Relaxed point defects in Cd3V2O8 (Pmc21)

Each is one defect in a periodic cell, named by the atoms that it adds and removes. Nearby atoms may have rearranged, and its site needn't be the most stable one. Unless it was free, the lattice is the bulk crystal's, which may come from another functional.

V in place of one O atom (Cd24O63V17, charge +3, atomic moments summing to 3.7 μB), loosely relaxed in r2SCAN:
104
Lattice="-6.904 0 9.8478 -6.904 0 -9.8478 -6.904 -10.7104 0" pbc="T T T"
V -7.123 -1.399 -8.22
O -10.37 -3.889 -7.887
O -8.539 -0.595 -7.84
O -5.948 -0.738 -7.203
Cd -12.029 -9.489 -6.461
Cd -8.728 -4.185 -6.418
O -8.907 -2.244 -5.353
O -10.362 -5.289 -5.218
O -11.77 -7.701 -5.134
O -8.869 -7.658 -5.137
Cd -13.787 -6.77 -5.067
O -13.815 -9.856 -4.976
O -6.844 -4.542 -4.998
Cd -6.925 -1.352 -5.032
V -10.356 -1.477 -4.784
V -10.333 -6.889 -4.622
V -14.028 -9.392 -3.257
V -13.676 -4.05 -3.263
V -7.034 -4.052 -3.271
O -10.353 -1.636 -3.077
O -13.988 -7.638 -2.898
O -10.34 -6.971 -2.885
O -7.069 -2.302 -2.923
O -3.446 -1.319 -2.817
O -15.422 -10.085 -2.713
O -12.276 -4.778 -2.737
O -8.424 -4.776 -2.712
O -12.813 -10.076 -2.274
O -14.878 -4.672 -2.26
O -5.813 -4.68 -2.302
Cd -12.221 -6.786 -1.786
Cd -8.451 -6.795 -1.796
Cd -5.323 -1.423 -1.715
Cd -11.954 -1.373 -1.564
Cd -8.755 -1.366 -1.567
Cd -15.623 -6.668 -1.469
O -18.7 -8.574 -0.295
O -15.798 -8.578 -0.291
O -11.8 -8.436 -0.267
O -11.858 -3.346 -0.335
O -8.882 -3.348 -0.335
O -10.352 -0.293 -0.298
O -8.876 -8.385 -0.246
O -4.897 -2.979 -0.234
Cd -13.76 -9.48 -0.115
Cd -6.932 -9.474 -0.12
O -13.792 -6.315 -0.055
Cd -13.928 -4.079 -0.083
Cd -6.816 -4.07 -0.09
O -13.677 -0.99 -0.077
O -7.041 -0.995 -0.076
O -6.863 -6.301 -0.049
V -17.251 -9.375 0.232
V -10.371 -4.054 0.174
O -10.402 -6.034 0.265
V -3.458 -3.823 0.259
V -10.354 -7.871 0.443
V -6.698 -1.402 1.631
V -13.762 -6.804 1.662
V -6.972 -6.807 1.662
O -17.253 -9.313 1.956
O -13.757 -8.529 2.033
O -6.955 -8.534 2.02
O -10.373 -4.1 2.038
O -13.982 -3.142 2.046
O -5.272 -0.61 2.004
O -6.759 -3.143 2.054
O -10.367 -8.196 2.188
V -10.384 -6.12 2.321
O -8.396 -6.087 2.298
O -12.383 -6.067 2.395
O -15.028 -6.123 2.49
O -5.771 -6.123 2.6
O -7.864 -0.723 2.646
Cd -11.997 -9.53 3.306
Cd -8.706 -9.513 3.307
Cd -12.17 -3.853 3.329
Cd -8.566 -3.891 3.336
Cd -15.577 -9.468 3.397
Cd -5.098 -4.168 3.435
O -10.347 -5.496 4.267
O -10.347 -10.568 4.491
O -4.909 -2.233 4.499
O -17.252 -10.581 4.606
O -11.773 -7.8 4.732
O -8.871 -7.775 4.721
Cd -13.74 -6.766 4.774
O -11.793 -2.263 4.823
O -8.931 -2.275 4.813
Cd -6.902 -1.356 4.811
O -13.785 -9.858 4.875
O -6.989 -4.541 4.865
V -10.327 -6.976 5.193
V -10.356 -1.42 5.291
V -13.566 -9.394 6.592
O -13.585 -7.639 6.947
O -10.332 -6.718 6.872
O -6.737 -2.298 6.921
O -12.18 -10.099 7.137
O -14.79 -10.057 7.582
Cd -8.477 -1.411 8.134
Cd -11.959 -6.66 8.371
O -10.344 -5.419 9.49
O -8.936 -2.954 9.625

V in place of one O atom (Cd24O63V17, charge +5, atomic moments summing to 1.9 μB), loosely relaxed in r2SCAN:
104
Lattice="-6.904 0 9.8478 -6.904 0 -9.8478 -6.904 -10.7104 0" pbc="T T T"
V -7.221 -1.317 -8.117
O -10.432 -4.032 -7.852
O -6.309 -0.465 -6.931
Cd -11.991 -9.464 -6.353
Cd -8.748 -4.027 -6.401
O -11.788 -7.562 -5.287
O -8.876 -7.554 -5.282
O -10.359 -5.164 -5.27
O -8.774 -2.08 -5.284
Cd -13.837 -6.736 -5.064
O -6.952 -4.52 -4.951
V -10.338 -6.782 -4.759
V -10.27 -1.381 -4.776
Cd -6.758 -1.262 -4.836
O -13.031 -9.891 -4.211
V -6.769 -4.024 -3.221
V -13.565 -3.921 -3.21
O -10.235 -1.384 -3.06
O -10.35 -6.862 -3.033
O -13.854 -7.497 -2.921
O -3.491 -1.375 -2.85
O -12.046 -4.443 -2.793
O -6.783 -2.275 -2.827
V -13.258 -9.113 -2.723
O -5.375 -4.724 -2.682
O -7.997 -4.674 -2.25
O -14.637 -4.667 -2.12
O -14.408 -10.037 -1.941
Cd -8.562 -6.749 -1.818
Cd -12.082 -6.385 -1.764
Cd -15.6 -6.611 -1.556
Cd -8.626 -1.342 -1.62
Cd -11.94 -1.236 -1.565
O -11.938 -8.85 -1.444
Cd -5.095 -1.505 -1.41
O -9.107 -8.536 -0.597
O -10.286 -0.162 -0.384
O -18.879 -8.557 -0.334
O -11.921 -3.187 -0.266
O -9.106 -3.128 -0.266
Cd -7.066 -9.457 -0.231
V -10.63 -9.182 -0.218
O -16.021 -8.357 -0.248
O -10.514 -5.722 -0.221
O -5.072 -3.329 -0.177
O -2.197 -3.053 -0.237
O -6.96 -6.355 -0.073
O -13.686 -6.339 -0.097
Cd -7.096 -4.11 -0.056
O -6.879 -1.158 -0.059
O -3.65 -0.117 -0.143
Cd -14.028 -4.022 0.037
O -13.696 -0.942 0.044
V -17.408 -9.275 0.224
V -10.499 -3.951 0.223
Cd -14.4 -9.721 0.307
V -3.552 -4.009 0.288
O -10.936 -8.385 1.362
V -13.768 -6.767 1.602
V -7.221 -6.842 1.593
V -10.587 -6.415 1.554
V -6.99 -1.505 1.695
O -17.375 -9.275 1.943
O -7.189 -8.562 1.9
O -10.463 -4.18 1.938
O -1.857 -0.717 1.927
O -13.852 -8.477 2.035
O -8.788 -6.257 2.055
O -13.953 -3.053 2.1
O -7.095 -3.221 2.154
O -8.32 -0.612 2.193
O -12.316 -6.06 2.302
O -14.963 -5.934 2.361
O -5.692 -0.788 2.479
O -6.182 -6.06 2.641
Cd -8.826 -9.552 3.119
Cd -12.074 -9.499 3.264
Cd -15.659 -9.466 3.424
Cd -5.194 -4.145 3.42
Cd -8.731 -4.055 3.52
Cd -12.143 -4.03 3.463
O -10.363 -10.493 4.383
O -8.875 -7.756 4.444
O -11.765 -7.669 4.499
O -10.318 -5.332 4.465
O -4.763 -2.281 4.615
O -17.22 -10.537 4.655
O -11.674 -2.265 4.666
O -13.836 -9.847 4.805
Cd -13.757 -6.746 4.813
O -8.822 -2.172 4.75
Cd -6.761 -1.35 4.831
O -6.962 -4.483 4.956
V -10.298 -6.942 5.073
V -10.292 -1.414 5.257
V -13.619 -9.402 6.531
O -10.268 -6.966 6.776
O -13.663 -7.651 6.922
O -12.19 -10.053 7.031
O -6.751 -2.184 6.984
O -14.797 -10.148 7.504
Cd -11.959 -6.687 8.262
Cd -8.584 -1.402 8.262
O -10.345 -5.591 9.497

V in place of one O atom (Cd24O63V17, charge +7), loosely relaxed in r2SCAN:
104
Lattice="-6.904 0 9.8478 -6.904 0 -9.8478 -6.904 -10.7104 0" pbc="T T T"
V -6.962 -1.381 -8.107
O -10.322 -4.049 -7.692
O -8.439 -0.729 -7.738
O -5.855 -0.618 -7.069
O -12.651 -6.377 -6.891
Cd -12.326 -9.224 -6.71
Cd -8.575 -4.001 -6.401
O -8.86 -7.775 -5.213
O -10.323 -5.396 -5.229
O -14.151 -9.813 -5.114
Cd -14.075 -6.508 -5.067
O -11.585 -2.401 -5.142
O -8.746 -2.186 -5.133
Cd -6.739 -1.355 -4.982
O -6.663 -4.319 -4.934
O -11.614 -8.201 -4.746
V -10.261 -6.944 -4.716
V -10.24 -1.428 -4.682
O -9.789 -9.982 -3.645
V -14.114 -9.24 -3.489
V -13.504 -3.976 -3.211
V -6.95 -3.974 -3.194
O -12.451 -10.062 -3.139
V -11.129 -8.959 -3.086
O -13.873 -7.596 -3.064
O -7.262 -7.704 -3.047
O -10.298 -1.295 -2.965
O -10.253 -7.266 -2.943
O -12.085 -4.807 -2.89
O -8.398 -4.722 -2.795
O -6.842 -2.231 -2.785
O -3.264 -1.912 -2.705
O -14.968 -10.018 -2.308
O -5.804 -4.737 -2.24
O -14.666 -4.625 -2.183
Cd -15.544 -6.562 -1.494
Cd -8.619 -1.352 -1.508
Cd -8.506 -6.435 -1.408
Cd -5.077 -1.531 -1.437
Cd -11.846 -1.389 -1.427
O -11.571 -8.595 -1.252
Cd -11.857 -6.245 -1.3
O -8.849 -8.53 -0.599
O -3.326 -0.2 -0.584
O -18.719 -8.586 -0.46
O -11.715 -3.355 -0.327
O -8.821 -3.166 -0.281
O -10.277 -0.185 -0.27
Cd -13.889 -9.384 -0.164
Cd -6.882 -9.444 -0.171
O -15.857 -8.426 -0.216
O -17.112 -5.555 -0.195
V -10.291 -9.3 -0.092
O -10.124 -5.616 -0.11
O -4.817 -3.193 -0.05
O -13.714 -6.289 -0.044
O -15.749 -3.093 -0.001
O -13.552 -0.953 0.017
O -6.715 -0.845 -0.014
O -6.748 -6.231 0.11
Cd -13.787 -4.029 0.066
Cd -6.824 -4.009 0.063
V -17.289 -9.28 0.234
V -10.236 -3.941 0.341
V -3.362 -3.971 0.441
O -10.574 -9.104 1.561
V -13.552 -6.709 1.695
V -6.959 -1.336 1.735
V -7.001 -6.745 1.802
O -13.579 -8.493 1.91
O -7.206 -8.503 1.921
O -17.404 -9.129 1.988
O -10.293 -3.645 2.029
O -12.134 -6.044 2.196
O -13.741 -3.106 2.172
O -6.947 -3.066 2.154
O -8.404 -0.642 2.191
O -8.301 -5.925 2.397
O -14.731 -6.045 2.726
O -5.817 -0.638 2.756
Cd -15.443 -9.284 2.926
Cd -8.917 -9.49 3.144
Cd -11.979 -9.35 3.376
Cd -11.924 -4.056 3.409
Cd -5.189 -4.129 3.398
Cd -8.706 -3.85 3.506
O -10.401 -10.568 4.476
O -8.997 -7.703 4.639
O -10.283 -5.162 4.635
O -11.844 -7.546 4.654
Cd -13.756 -6.547 4.829
O -8.724 -1.836 4.817
O -11.452 -1.731 4.8
O -14.01 -9.792 4.868
O -6.981 -4.325 4.911
Cd -6.541 -1.286 4.929
V -10.373 -6.785 5.191
V -10.083 -1.24 5.603
V -14.751 -9.22 6.301
O -10.309 -6.825 6.909
O -6.574 -2.244 7.042
O -14.317 -10.287 7.508
Cd -8.392 -1.492 8.425
Cd -11.848 -6.567 8.481

V in place of one O atom (Cd24O63V17, charge -1, atomic moments summing to 1.8 μB), loosely relaxed in r2SCAN:
104
Lattice="-6.904 0 9.8478 -6.904 0 -9.8478 -6.904 -10.7104 0" pbc="T T T"
V -7.16 -1.42 -8.106
O -10.371 -3.867 -7.854
O -6.059 -0.69 -7.064
Cd -12.04 -9.461 -6.473
Cd -8.722 -4.193 -6.395
O -8.864 -2.155 -5.354
O -10.417 -5.239 -5.298
O -11.817 -7.666 -5.192
O -8.959 -7.665 -5.173
O -13.813 -9.814 -4.967
Cd -13.747 -6.651 -4.928
O -6.878 -4.423 -4.902
Cd -6.817 -1.364 -4.912
V -10.39 -6.844 -4.67
V -10.32 -1.47 -4.683
V -13.986 -9.333 -3.238
V -13.845 -3.999 -3.248
V -6.865 -3.987 -3.178
O -10.417 -6.829 -2.961
O -10.242 -1.627 -2.98
O -13.939 -7.605 -2.877
O -3.417 -1.475 -2.929
O -8.476 -9.827 -2.836
O -6.927 -2.242 -2.807
O -15.415 -10.009 -2.742
O -12.547 -4.829 -2.599
O -5.515 -4.647 -2.456
O -12.742 -10.072 -2.361
O -8.156 -4.72 -2.393
Cd -8.643 -6.769 -1.659
Cd -11.961 -1.352 -1.611
Cd -5.15 -1.371 -1.582
Cd -15.593 -6.642 -1.475
Cd -12.101 -6.769 -1.425
Cd -8.646 -1.085 -1.424
O -11.798 -3.256 -0.412
O -10.677 -10.704 -0.311
O -18.785 -8.493 -0.286
O -15.934 -8.506 -0.333
O -8.951 -3.026 -0.279
O -2.147 -2.93 -0.28
O -10.437 -0.209 -0.323
Cd -6.933 -9.549 -0.24
O -10.228 -5.548 -0.189
Cd -13.937 -3.855 -0.152
O -4.997 -3.106 -0.192
Cd -12.633 -9.189 -0.144
Cd -7 -4.037 -0.102
O -9.248 -8.104 -0.04
O -6.876 -6.26 -0.014
O -14.017 -6.005 0.015
O -6.864 -0.822 -0.027
O -13.548 -1.248 0.115
V -17.313 -9.281 0.224
V -10.355 -3.872 0.26
V -3.505 -3.855 0.271
V -9.55 -9.865 0.621
V -10.291 -7.06 1.238
V -13.561 -6.822 1.57
V -7.157 -6.798 1.666
V -6.788 -1.366 1.656
O -1.71 -0.425 1.831
O -11.918 -6.27 1.923
O -17.301 -9.195 1.964
O -13.693 -8.551 2.039
O -7.007 -8.485 2.048
O -10.442 -3.685 1.973
O -6.911 -3.135 2.038
O -10.255 -8.878 2.128
O -8.729 -6.184 2.1
O -14.015 -3.137 2.144
O -5.38 -0.742 2.312
O -8.028 -0.691 2.566
O -6.11 -5.991 2.698
O -14.503 -5.999 2.798
Cd -15.541 -9.394 3.272
Cd -12.134 -4.181 3.33
Cd -8.714 -4.094 3.329
Cd -11.996 -9.464 3.366
Cd -5.17 -4.057 3.381
Cd -8.696 -9.475 3.594
O -17.273 -10.622 4.542
O -11.767 -7.555 4.613
O -8.88 -7.479 4.638
O -10.402 -5.135 4.558
O -10.398 -10.541 4.692
O -11.754 -2.351 4.695
O -8.897 -2.294 4.678
O -4.887 -2.25 4.662
O -13.748 -9.836 4.787
Cd -13.82 -6.699 4.8
O -7.006 -4.427 4.846
Cd -6.92 -1.356 4.8
V -10.353 -6.736 5.172
V -10.339 -1.489 5.189
V -13.896 -9.302 6.49
O -13.763 -7.557 6.906
O -10.358 -6.811 6.884
O -6.872 -2.256 7.005
O -12.767 -10.138 7.423
O -8.265 -4.628 7.394
Cd -12.013 -6.648 8.341
Cd -8.609 -1.04 8.297
O -10.373 -5.458 9.546

V in place of one O atom (Cd24O63V17, charge -3, atomic moments summing to 3.6 μB), loosely relaxed in r2SCAN:
104
Lattice="-6.904 0 9.8478 -6.904 0 -9.8478 -6.904 -10.7104 0" pbc="T T T"
V -6.93 -1.397 -8.139
O -10.324 -3.697 -7.836
O -8.184 -0.708 -7.185
Cd -8.622 -3.945 -6.457
Cd -12.294 -9.526 -6.295
O -11.81 -7.503 -5.313
O -10.231 -5.193 -5.259
V -8.613 -0.197 -5.315
O -8.968 -7.705 -5.196
O -6.838 -4.413 -5.073
Cd -13.938 -6.831 -5.006
O -8.862 -2.218 -4.963
O -11.801 -2.648 -4.843
Cd -6.155 -1.094 -4.759
V -10.365 -6.809 -4.711
V -10.428 -1.737 -4.318
V -13.808 -9.345 -3.575
O -15.297 -10.312 -3.503
V -6.939 -3.933 -3.33
V -13.83 -4.013 -3.203
O -10.429 -6.899 -2.984
O -3.363 -1.609 -2.955
O -12.48 -10.142 -2.862
O -13.93 -7.642 -2.862
O -7.01 -7.562 -2.825
O -6.767 -2.268 -2.816
O -8.339 -4.6 -2.707
O -5.685 -4.717 -2.551
O -10.361 -1.69 -2.619
O -8.247 -10.007 -2.431
O -12.611 -4.713 -2.276
Cd -12.131 -6.78 -1.593
Cd -15.599 -6.698 -1.563
Cd -8.755 -6.483 -1.572
Cd -5.076 -1.166 -1.548
Cd -5.165 -6.457 -1.384
Cd -8.64 -0.826 -1.379
Cd -12.076 -1.171 -1.339
O -10.393 -5.442 -0.37
O -4.687 -3.19 -0.441
Cd -7.027 -9.316 -0.305
O -11.907 -8.562 -0.308
O -18.857 -8.331 -0.329
O -9.035 -8.333 -0.276
O -8.91 -3.006 -0.333
O -3.403 -0.143 -0.325
O -17.422 -10.706 -0.194
Cd -14.017 -9.589 -0.217
O -17.135 -5.555 -0.189
Cd -6.832 -3.666 -0.207
O -15.667 -3.164 -0.221
O -16.017 -8.33 -0.101
O -13.864 -6.308 -0.062
O -7.05 -5.923 -0.102
Cd -13.676 -4.104 -0.086
O -11.777 -3.019 -0.134
O -13.929 -0.789 -0.026
V -10.425 -9.241 0.227
V -10.298 -3.848 0.241
V -3.33 -3.924 0.29
O -6.393 -1.282 0.276
V -17.464 -9.098 0.387
V -6.739 -6.577 1.538
O -6.744 -8.324 1.701
V -13.732 -6.801 1.668
V -6.865 -1.495 1.915
O -10.433 -9.193 1.963
O -10.208 -3.89 1.961
O -13.778 -3.175 2.037
O -17.52 -9.043 2.115
O -13.785 -8.517 2.072
O -5.306 -5.941 2.077
O -8.3 -0.642 2.118
O -12.301 -6.134 2.214
O -6.939 -3.249 2.217
O -12.43 -0.711 2.287
O -14.921 -6.025 2.583
O -7.947 -6.145 2.678
Cd -8.528 -8.718 2.989
O -5.721 -0.806 2.984
Cd -12.021 -4.128 3.245
Cd -15.656 -9.485 3.257
Cd -5.101 -4.183 3.419
Cd -12.024 -9.416 3.468
Cd -8.658 -4.168 3.505
O -17.121 -10.643 4.628
O -10.45 -5.127 4.639
O -11.423 -2.418 4.555
O -12.002 -7.554 4.713
O -8.585 -2.258 4.696
O -9.194 -7.546 4.814
Cd -13.98 -6.628 4.819
O -3.664 -0.126 4.805
O -13.92 -9.77 4.878
O -6.838 -4.624 4.955
Cd -6.646 -1.258 5.045
V -10.086 -1.534 5.176
V -10.578 -6.708 5.292
V -13.881 -9.278 6.59
O -10.5 -6.783 7.003
O -6.893 -2.272 7.086
O -12.532 -10.019 7.271
O -8.319 -4.671 7.271
Cd -8.661 -1.338 8.344

V in place of one O atom (Cd24O63V17, charge +2, atomic moments summing to 2.7 μB), loosely relaxed in r2SCAN:
104
Lattice="-6.904 0 9.8478 -6.904 0 -9.8478 -6.904 -10.7104 0" pbc="T T T"
V -7.082 -1.382 -8.231
O -10.276 -3.943 -7.908
O -8.53 -0.643 -7.83
O -5.924 -0.685 -7.223
Cd -12.013 -9.443 -6.498
Cd -8.68 -4.091 -6.389
O -10.337 -5.272 -5.262
O -8.799 -2.164 -5.301
O -11.843 -7.662 -5.173
O -8.975 -7.741 -5.07
Cd -13.859 -6.789 -5.069
O -13.832 -9.8 -5.041
Cd -6.785 -1.299 -4.964
O -6.803 -4.463 -4.927
V -10.282 -1.438 -4.764
V -10.404 -6.864 -4.633
V -14.048 -9.332 -3.314
V -13.792 -4.129 -3.203
V -6.987 -3.959 -3.209
O -10.305 -1.544 -3.055
O -14.017 -7.599 -2.909
O -10.448 -6.836 -2.915
O -15.436 -10.051 -2.787
O -6.947 -2.221 -2.847
O -3.461 -1.383 -2.824
O -8.41 -4.643 -2.679
O -12.806 -9.996 -2.354
O -12.683 -4.956 -2.238
O -5.799 -4.662 -2.239
Cd -15.667 -6.639 -1.563
Cd -8.663 -6.612 -1.639
Cd -11.927 -1.321 -1.566
Cd -8.666 -1.243 -1.551
Cd -12.115 -7.045 -1.457
Cd -5.165 -1.195 -1.471
O -8.947 -8.482 -0.364
O -15.754 -8.592 -0.348
O -18.666 -8.531 -0.319
O -11.645 -3.2 -0.298
O -8.795 -3.194 -0.284
O -10.33 -0.252 -0.296
Cd -6.913 -9.415 -0.218
Cd -13.55 -9.32 -0.156
O -4.766 -2.975 -0.221
O -6.905 -6.276 -0.08
Cd -13.672 -4.077 -0.113
Cd -6.71 -4.035 -0.086
O -13.686 -0.938 -0.098
O -10.188 -5.69 -0.023
O -6.98 -0.869 -0.026
O -11.17 -10.223 0.087
O -14.109 -6.236 0.06
V -17.209 -9.329 0.218
V -3.365 -3.891 0.23
V -10.517 -8.706 0.283
V -10.219 -3.956 0.269
V -6.965 -6.781 1.624
V -13.779 -6.732 1.714
V -6.904 -1.399 1.688
O -17.227 -9.226 1.944
O -13.716 -8.475 1.998
O -6.993 -8.517 1.959
O -10.518 -8.195 1.968
V -10.33 -6.086 2.03
O -10.27 -3.926 2.029
O -13.887 -3.122 2.024
O -12.307 -5.92 2.094
O -6.841 -3.159 2.062
O -8.349 -6.028 2.319
O -5.574 -0.686 2.401
O -5.712 -6.114 2.487
O -8.208 -0.78 2.526
O -14.869 -6.1 2.822
Cd -12.02 -9.462 3.323
Cd -8.709 -9.523 3.252
Cd -15.581 -9.478 3.394
Cd -5.058 -4.159 3.369
Cd -12.133 -3.942 3.358
Cd -8.533 -3.962 3.474
O -10.378 -5.464 4.129
O -10.361 -10.54 4.465
O -17.266 -10.584 4.627
O -8.972 -7.768 4.619
O -4.789 -2.293 4.561
O -11.916 -7.68 4.655
O -11.706 -2.29 4.754
O -8.829 -2.246 4.848
Cd -6.773 -1.392 4.835
O -13.819 -9.894 4.853
Cd -13.921 -6.697 4.919
O -6.81 -4.577 4.889
V -10.417 -6.928 5.078
V -10.304 -1.429 5.29
V -13.771 -9.397 6.579
O -10.414 -6.692 6.762
O -13.801 -7.655 7.011
O -6.724 -2.38 6.985
O -8.364 -4.631 7.203
O -12.413 -10.07 7.262
O -15.031 -10.133 7.421
Cd -8.49 -1.482 8.148
Cd -12.025 -6.691 8.296
O -10.39 -5.48 9.465
O -8.787 -3.12 9.574

V in place of one O atom (Cd24O63V17, charge +4, atomic moments summing to 2.7 μB), loosely relaxed in r2SCAN:
104
Lattice="-6.904 0 9.8478 -6.904 0 -9.8478 -6.904 -10.7104 0" pbc="T T T"
V -7.119 -1.405 -8.224
O -10.373 -3.894 -7.9
O -8.537 -0.586 -7.877
O -5.96 -0.744 -7.188
Cd -12.021 -9.502 -6.46
Cd -11.991 -4.167 -6.417
Cd -8.737 -4.187 -6.43
O -8.907 -2.24 -5.367
O -10.364 -5.285 -5.206
O -11.753 -7.707 -5.15
O -8.855 -7.647 -5.149
Cd -13.767 -6.792 -5.076
O -13.814 -9.851 -4.975
O -6.897 -4.56 -4.972
Cd -6.929 -1.346 -5.013
V -10.356 -1.479 -4.791
V -10.323 -6.89 -4.63
V -14.064 -9.396 -3.259
V -13.664 -4.055 -3.226
V -7.07 -4.053 -3.247
O -10.354 -1.663 -3.083
O -14.016 -7.64 -2.913
O -10.334 -6.987 -2.889
O -7.091 -2.302 -2.906
O -15.478 -10.074 -2.76
O -3.443 -1.293 -2.814
O -8.458 -4.755 -2.655
O -12.289 -4.762 -2.61
O -14.903 -4.67 -2.271
O -5.845 -4.684 -2.285
O -12.875 -10.082 -2.239
Cd -12.232 -6.841 -1.832
Cd -8.426 -6.818 -1.84
Cd -5.323 -1.42 -1.719
Cd -11.943 -1.349 -1.576
Cd -8.765 -1.342 -1.582
Cd -15.628 -6.673 -1.468
O -18.691 -8.58 -0.3
O -15.787 -8.59 -0.295
O -11.773 -8.467 -0.28
O -11.755 -3.371 -0.282
O -8.969 -3.414 -0.29
O -10.349 -0.305 -0.299
O -8.875 -8.372 -0.245
O -4.887 -2.972 -0.247
Cd -13.758 -9.505 -0.083
Cd -6.917 -9.483 -0.104
O -13.767 -6.323 -0.069
O -6.861 -6.304 -0.057
Cd -13.915 -4.088 -0.099
Cd -6.799 -4.073 -0.09
O -13.639 -1.009 -0.076
O -7.085 -1.033 -0.073
V -17.244 -9.382 0.231
O -10.426 -6.004 0.212
V -3.45 -3.821 0.246
V -10.371 -4.144 0.283
V -10.352 -7.87 0.422
V -6.711 -1.411 1.633
V -13.762 -6.785 1.652
V -6.99 -6.786 1.651
O -17.249 -9.32 1.952
O -13.734 -8.504 2.038
O -6.989 -8.507 2.014
O -10.377 -3.996 2.047
O -13.969 -3.155 2.027
O -6.768 -3.159 2.044
O -5.286 -0.592 1.963
O -10.374 -8.134 2.168
V -10.4 -6.081 2.307
O -8.405 -6.007 2.258
O -15.057 -6.118 2.435
O -12.406 -5.993 2.394
O -5.785 -6.12 2.589
O -7.86 -0.732 2.664
Cd -11.998 -9.55 3.308
Cd -8.703 -9.531 3.307
Cd -15.576 -9.47 3.399
Cd -12.22 -3.854 3.387
Cd -8.518 -3.92 3.401
O -10.343 -5.478 4.236
O -10.344 -10.567 4.484
O -4.911 -2.221 4.484
O -17.244 -10.596 4.598
O -11.758 -7.792 4.696
O -8.868 -7.76 4.682
Cd -13.728 -6.778 4.768
O -11.799 -2.268 4.845
O -8.925 -2.294 4.833
Cd -6.904 -1.358 4.838
O -13.781 -9.859 4.879
O -6.923 -4.563 4.9
V -10.32 -6.967 5.17
V -10.352 -1.426 5.298
V -13.539 -9.394 6.591
O -10.326 -6.71 6.845
O -13.552 -7.636 6.933
O -6.728 -2.301 6.952
O -12.139 -10.09 7.107
O -14.745 -10.052 7.613
Cd -8.481 -1.399 8.148
Cd -11.944 -6.66 8.366
O -10.34 -5.417 9.476
O -8.917 -2.958 9.626

V in place of one O atom (Cd24O63V17, charge +6, atomic moments summing to 0.9 μB), loosely relaxed in r2SCAN:
104
Lattice="-6.904 0 9.8478 -6.904 0 -9.8478 -6.904 -10.7104 0" pbc="T T T"
V -7.2 -1.326 -8.106
O -10.382 -4.105 -7.839
O -6.271 -0.478 -6.931
Cd -8.72 -4.028 -6.385
Cd -11.991 -9.46 -6.348
O -8.92 -7.585 -5.286
O -11.836 -7.529 -5.347
O -10.346 -5.174 -5.256
O -8.763 -2.099 -5.258
Cd -13.867 -6.719 -5.036
O -6.876 -4.518 -4.968
V -10.374 -6.796 -4.775
Cd -6.746 -1.278 -4.837
V -10.265 -1.414 -4.748
O -13.066 -9.897 -4.198
V -6.885 -4.023 -3.228
V -13.545 -3.911 -3.217
O -10.417 -6.923 -3.044
O -10.249 -1.414 -3.035
O -13.844 -7.492 -2.901
O -12.026 -4.431 -2.802
O -6.848 -2.278 -2.818
O -3.484 -1.392 -2.846
V -13.288 -9.125 -2.713
O -8.24 -4.66 -2.47
O -5.601 -4.736 -2.451
O -14.61 -4.668 -2.126
O -14.461 -10.011 -1.928
Cd -8.584 -6.739 -1.904
Cd -12.097 -6.363 -1.773
Cd -15.614 -6.59 -1.575
Cd -8.636 -1.337 -1.608
Cd -11.934 -1.219 -1.553
Cd -5.106 -1.557 -1.461
O -11.935 -8.908 -1.44
O -9.127 -8.496 -0.626
O -10.28 -0.121 -0.374
V -10.602 -9.237 -0.288
O -18.921 -8.53 -0.296
O -11.871 -3.171 -0.285
O -9.035 -3.178 -0.305
Cd -7.082 -9.488 -0.238
O -16.052 -8.307 -0.239
O -2.154 -3.07 -0.221
O -3.51 -0.151 -0.236
O -13.681 -6.321 -0.082
O -7.078 -6.337 -0.082
O -10.546 -5.734 -0.131
Cd -7.01 -4.091 -0.093
O -5.018 -3.273 -0.101
O -6.829 -1.153 -0.074
Cd -13.973 -3.981 0.018
O -13.673 -0.955 0.055
V -17.429 -9.237 0.238
Cd -14.505 -9.746 0.326
V -3.513 -4.018 0.3
V -10.455 -3.898 0.26
O -10.873 -8.444 1.378
V -10.579 -6.626 1.461
V -7.29 -6.862 1.561
V -13.694 -6.793 1.591
V -6.949 -1.493 1.677
O -7.231 -8.558 1.878
O -1.83 -0.703 1.95
O -17.365 -9.249 1.954
O -13.767 -8.482 1.993
O -8.934 -6.335 2.048
O -10.412 -3.933 1.961
O -7.076 -3.199 2.147
O -13.924 -3.061 2.104
O -8.291 -0.573 2.129
O -12.136 -6.106 2.199
O -14.779 -5.946 2.488
O -5.67 -0.78 2.496
O -6.31 -6.018 2.605
Cd -8.802 -9.596 3.201
Cd -15.671 -9.507 3.447
Cd -12.065 -9.527 3.361
Cd -5.172 -4.156 3.407
Cd -12.092 -4.028 3.464
Cd -8.715 -3.991 3.533
O -10.358 -10.511 4.443
O -8.892 -7.745 4.439
O -11.788 -7.618 4.472
O -10.295 -5.292 4.463
O -4.75 -2.308 4.619
O -17.25 -10.512 4.683
O -11.66 -2.258 4.685
O -8.803 -2.117 4.746
O -13.855 -9.855 4.818
Cd -13.813 -6.743 4.809
Cd -6.726 -1.362 4.832
O -6.95 -4.471 4.944
V -10.312 -6.905 5.056
V -10.288 -1.398 5.262
V -13.638 -9.402 6.542
O -10.288 -6.922 6.757
O -13.682 -7.649 6.91
O -12.206 -10.037 7.047
O -6.745 -2.179 6.988
O -14.814 -10.142 7.524
Cd -11.96 -6.723 8.252
Cd -8.576 -1.43 8.257
O -10.361 -5.583 9.466
